Relaxed point defects in SmCo2Si2 (I4/mmm)

Each is one defect in a periodic cell, named by the atoms that it adds and removes. Nearby atoms may have rearranged, and its site needn't be the most stable one. Unless it was free, the lattice is the bulk crystal's, which may come from another functional.

One Sm vacancy (Co24Si24Sm11), relaxed in r2SCAN:
59
Lattice="0 0 9.8652 -7.7728 7.7728 0 -1.9432 -9.716 -4.9326" pbc="T T T"
Co -3.886 -5.837 -2.474
Co -5.837 -3.886 -2.474
Co -1.943 -3.879 -2.458
Co -3.879 -1.943 -2.458
Co -1.944 -7.781 -2.45
Co -7.781 -1.944 -2.45
Si -1.942 -5.83 -1.312
Si -5.83 -1.942 -1.312
Si -1.907 -1.907 -1.298
Si -5.831 1.942 -1.309
Sm -3.868 -3.868 0
Sm -7.762 0.01 0
Sm -3.87 -0.001 0
Sm -7.774 3.903 0
Sm -3.886 3.886 0
Si -1.942 -5.83 1.312
Si -5.83 -1.942 1.312
Si -1.907 -1.907 1.298
Si -5.831 1.942 1.309
Si -1.91 1.91 1.296
Si -5.863 5.863 1.296
Co -1.944 -7.781 2.45
Co -7.781 -1.944 2.45
Co -3.886 -5.837 2.474
Co -5.837 -3.886 2.474
Co -1.943 -3.879 2.458
Co -3.879 -1.943 2.458
Co -5.837 0 2.474
Co -1.935 0.001 2.483
Co -7.773 1.936 2.474
Co -3.879 1.943 2.459
Co -5.829 3.894 2.459
Co -7.772 5.837 2.483
Si -3.885 -3.885 3.624
Si -7.809 -0.036 3.635
Si -3.886 -0.001 3.62
Si 0 0 3.646
Si -7.774 3.887 3.62
Si -3.886 3.886 3.619
Sm -1.942 -5.846 4.933
Sm -1.954 -1.954 4.933
Sm -5.846 -1.942 4.933
Sm -5.847 1.925 4.933
Sm -1.954 1.954 4.933
Sm -5.819 5.819 4.933
Si -3.885 -3.885 6.242
Si -7.809 -0.036 6.231
Si -3.886 -0.001 6.245
Si 0 0 6.219
Si -7.774 3.887 6.245
Si -3.886 3.886 6.246
Co -5.837 0 7.391
Co -1.935 0.001 7.382
Co -7.773 1.936 7.391
Co -3.879 1.943 7.406
Co -5.829 3.894 7.406
Co -7.772 5.837 7.382
Si -1.91 1.91 8.57
Si -5.863 5.863 8.57

One Co vacancy (Co23Si24Sm12), relaxed in r2SCAN:
59
Lattice="0 0 9.8652 -7.7728 7.7728 0 -1.9432 -9.716 -4.9326" pbc="T T T"
Sm -1.943 -9.71 -4.913
Sm -5.813 -5.843 -4.915
Si -3.774 -7.777 -3.454
Co -3.931 -5.784 -2.466
Co -5.83 -3.886 -2.466
Co -7.728 -1.988 -2.466
Co -5.835 0.003 -2.459
Si -1.947 -9.604 -1.479
Si -1.939 -5.942 -1.479
Si -5.814 -1.949 -1.295
Si -1.939 -1.945 -1.307
Si -5.811 1.957 -1.298
Sm -3.881 -7.773 -0.02
Sm -7.786 -3.87 -0.018
Sm -3.873 -3.903 -0.018
Sm -7.778 0 -0.02
Sm -3.876 0.012 0.017
Sm -7.785 3.876 -0.017
Si -1.944 -9.703 1.303
Si -5.826 -5.826 1.301
Si -1.943 -5.842 1.303
Si -1.957 -1.962 1.298
Si -5.833 -1.946 1.301
Si -5.828 1.939 1.307
Si -5.824 5.814 1.295
Co -1.943 -7.773 2.466
Co -3.881 -5.835 2.466
Co -5.83 -3.886 2.466
Co -1.946 -3.897 2.464
Co -3.906 -1.963 2.466
Co -7.778 -1.938 2.466
Co -1.997 -0.054 2.466
Co -5.84 -0.002 2.468
Co -7.777 1.939 2.466
Co -3.881 1.94 2.474
Co -5.836 3.88 2.466
Co -7.776 5.835 2.459
Si -3.874 -7.773 3.629
Si -7.77 -3.883 3.632
Si -3.89 -3.89 3.632
Si -7.785 0.001 3.629
Si -3.905 -0.014 3.635
Si -7.777 3.888 3.626
Si -3.902 3.892 3.637
Sm -1.931 -1.933 4.916
Sm -5.84 1.931 4.95
Sm -1.943 -5.835 4.953
Sm -5.846 -1.93 4.95
Si -3.892 -3.87 6.228
Si -3.888 0.005 6.239
Si -7.758 3.905 6.23
Si -7.885 0.004 6.411
Co -1.94 -3.892 7.391
Co -3.88 -1.937 7.399
Co -1.939 0.005 7.399
Co -3.876 1.946 7.401
Co -7.719 1.997 7.399
Co -5.81 3.906 7.399
Co -7.77 5.84 7.397

One Si vacancy (Co24Si23Sm12), relaxed in r2SCAN:
59
Lattice="0 0 9.8652 -7.7728 7.7728 0 -1.9432 -9.716 -4.9326" pbc="T T T"
Co -1.943 -7.754 -2.489
Co -3.898 -5.816 -2.455
Co -5.816 -3.898 -2.455
Co -7.754 -1.943 -2.489
Si -1.941 -5.836 -1.321
Si -5.836 -1.941 -1.321
Si -1.946 -1.946 -1.277
Si -5.821 1.951 -1.293
Sm -3.885 -3.885 0.01
Sm -7.818 -0.045 -0.042
Sm -3.882 0 0.035
Sm 0 0 0.044
Sm -7.772 3.891 0.035
Sm -3.886 3.886 0.019
Si -1.95 -5.843 1.306
Si -5.843 -1.95 1.306
Si -5.839 1.934 1.308
Si -1.947 -1.947 1.359
Si -1.945 1.945 1.35
Si -5.828 5.828 1.35
Co -1.962 0 2.444
Co -7.773 5.81 2.444
Co -1.943 -7.761 2.507
Co -3.89 -5.839 2.47
Co -5.839 -3.89 2.47
Co -1.961 -3.91 2.478
Co -3.91 -1.961 2.478
Co -7.761 -1.943 2.507
Co -5.843 -0.007 2.469
Co -7.78 1.93 2.469
Co -3.9 1.955 2.478
Co -5.818 3.873 2.478
Si -3.895 -3.895 3.64
Si -3.88 -0.002 3.611
Si -7.774 3.892 3.611
Si -7.77 0.002 3.655
Si -3.886 3.886 3.657
Sm -1.898 -1.898 4.891
Sm -5.831 1.942 4.943
Sm -1.898 1.898 4.896
Sm -5.875 5.875 4.896
Sm -1.944 -5.834 4.968
Sm -5.834 -1.944 4.968
Si -3.877 -3.877 6.24
Si -3.873 0.006 6.238
Si -7.766 3.9 6.238
Si -3.886 3.886 6.232
Si -7.769 0.004 6.292
Si 0 0 6.342
Co -1.936 -3.873 7.401
Co -3.873 -1.936 7.401
Co -5.806 0.018 7.411
Co -1.955 0 7.439
Co -3.876 1.947 7.403
Co -7.755 1.967 7.411
Co -5.826 3.896 7.403
Co -7.773 5.818 7.439
Si -1.948 1.948 8.581
Si -5.825 5.825 8.581
